Relaxed structures: Fm-3m Mg2Ge(111) on Fm-3m PbSe(111)

2 cells of Mg2Ge(111) on 2 of PbSe(111), with [10-1] along [1-10]; the film is strained by −3.1% and −3.1% in the plane and +1.7% along its normal. The learned potential PET-MAD placed the film on the substrate, for up to three pairs of terminations. DFT then relaxed up to 6 Å on each side of the interface, with the rest of the substrate held and the rest of the film rigid, and the same atoms of each slab alone.

The interface (14 Ge, 28 Mg, 14 Pb and 14 Se atoms), relaxed in r2SCAN+rVV10:
70
Lattice="-2.1726 3.763 0 -6.5178 -3.763 0 0 0 64" pbc="T T F"
Pb -4.45 2.447 7.151
Se -2.262 1.203 8.526
Se -4.281 -2.464 8.645
Pb -4.404 -0.027 10.325
Pb -2.183 3.751 10.463
Se -6.569 -1.284 12.151
Se -2.119 -1.221 12.219
Pb -4.345 -2.509 13.961
Pb -2.173 1.254 13.961
Se -4.345 0 15.735
Se 0 0 15.735
Pb -6.518 -1.254 17.509
Pb -2.173 -1.254 17.509
Se -4.345 -2.509 19.282
Se -2.173 1.254 19.282
Pb -4.345 0 21.056
Pb 0 0 21.056
Se -6.518 -1.254 22.83
Se -2.173 -1.254 22.83
Pb -4.345 -2.509 24.604
Pb -2.173 1.254 24.604
Se -4.343 0.002 26.379
Se -0.016 -0.008 26.376
Pb -6.507 -1.247 28.111
Pb -2.116 -1.221 28.192
Se -4.461 -2.573 29.937
Se -2.095 1.3 29.892
Pb -4.252 0.056 31.327
Mg -1.885 1.425 32.522
Mg -4.591 -2.648 32.682
Ge -2.157 -1.242 33.504
Ge -6.478 -1.228 33.816
Mg -4.288 0.037 34.621
Mg -0.04 -0.019 34.67
Mg -2.188 -1.259 36.456
Mg -6.502 -1.241 36.51
Ge -4.331 0.012 37.425
Ge -0.009 -0.001 37.432
Mg -4.342 -2.502 38.372
Mg -2.169 1.261 38.372
Mg -6.512 -3.757 40.208
Mg -4.34 0.006 40.208
Ge -4.341 -2.502 41.152
Ge -2.168 1.261 41.152
Mg -6.514 -1.248 42.095
Mg -2.169 -1.248 42.095
Mg -4.34 -2.503 43.932
Mg -2.167 1.26 43.932
Ge -6.513 -1.248 44.876
Ge -2.168 -1.248 44.876
Mg -6.514 -3.756 45.819
Mg -4.342 0.007 45.819
Mg -6.512 -1.248 47.656
Mg -2.167 -1.248 47.656
Ge -6.513 -3.757 48.599
Ge -4.341 0.006 48.599
Mg -4.342 -2.502 49.542
Mg -2.169 1.261 49.542
Mg -6.512 -3.757 51.379
Mg -4.34 0.006 51.379
Ge -4.34 -2.503 52.306
Ge -2.167 1.26 52.306
Mg -6.512 -1.249 53.269
Mg -2.167 -1.249 53.269
Mg -4.338 -2.505 55.075
Mg -2.166 1.258 55.075
Ge -6.513 -1.251 56.089
Ge -2.167 -1.251 56.089
Mg -6.513 -3.76 56.872
Mg -4.341 0.003 56.872

The strained slab of Fm-3m Mg2Ge(111) alone (14 Ge and 28 Mg atoms), relaxed in r2SCAN+rVV10:
42
Lattice="-2.1726 3.763 0 -6.5178 -3.763 0 0 0 38.4" pbc="T T F"
Mg -4.343 -2.499 7.221
Mg -2.17 1.264 7.221
Ge -6.514 -1.245 7.982
Ge -2.169 -1.244 7.982
Mg -6.513 -3.753 8.988
Mg -4.34 0.011 8.988
Mg -6.515 -1.245 10.804
Mg -2.17 -1.245 10.804
Ge -6.514 -3.753 11.759
Ge -4.341 0.01 11.759
Mg -4.341 -2.498 12.698
Mg -2.169 1.265 12.698
Mg -6.512 -3.753 14.535
Mg -4.339 0.01 14.535
Ge -4.34 -2.498 15.479
Ge -2.168 1.265 15.479
Mg -6.514 -1.244 16.422
Mg -2.169 -1.244 16.422
Mg -4.339 -2.499 18.259
Mg -2.167 1.264 18.259
Ge -6.513 -1.244 19.203
Ge -2.168 -1.244 19.203
Mg -6.514 -3.753 20.146
Mg -4.341 0.01 20.146
Mg -6.512 -1.245 21.982
Mg -2.167 -1.245 21.982
Ge -6.513 -3.753 22.926
Ge -4.34 0.01 22.926
Mg -4.341 -2.498 23.869
Mg -2.169 1.265 23.869
Mg -6.512 -3.753 25.706
Mg -4.339 0.01 25.706
Ge -4.34 -2.499 26.633
Ge -2.167 1.264 26.633
Mg -6.512 -1.245 27.596
Mg -2.167 -1.245 27.596
Mg -4.338 -2.501 29.402
Mg -2.165 1.262 29.402
Ge -6.512 -1.247 30.416
Ge -2.167 -1.247 30.416
Mg -6.513 -3.756 31.199
Mg -4.341 0.007 31.199
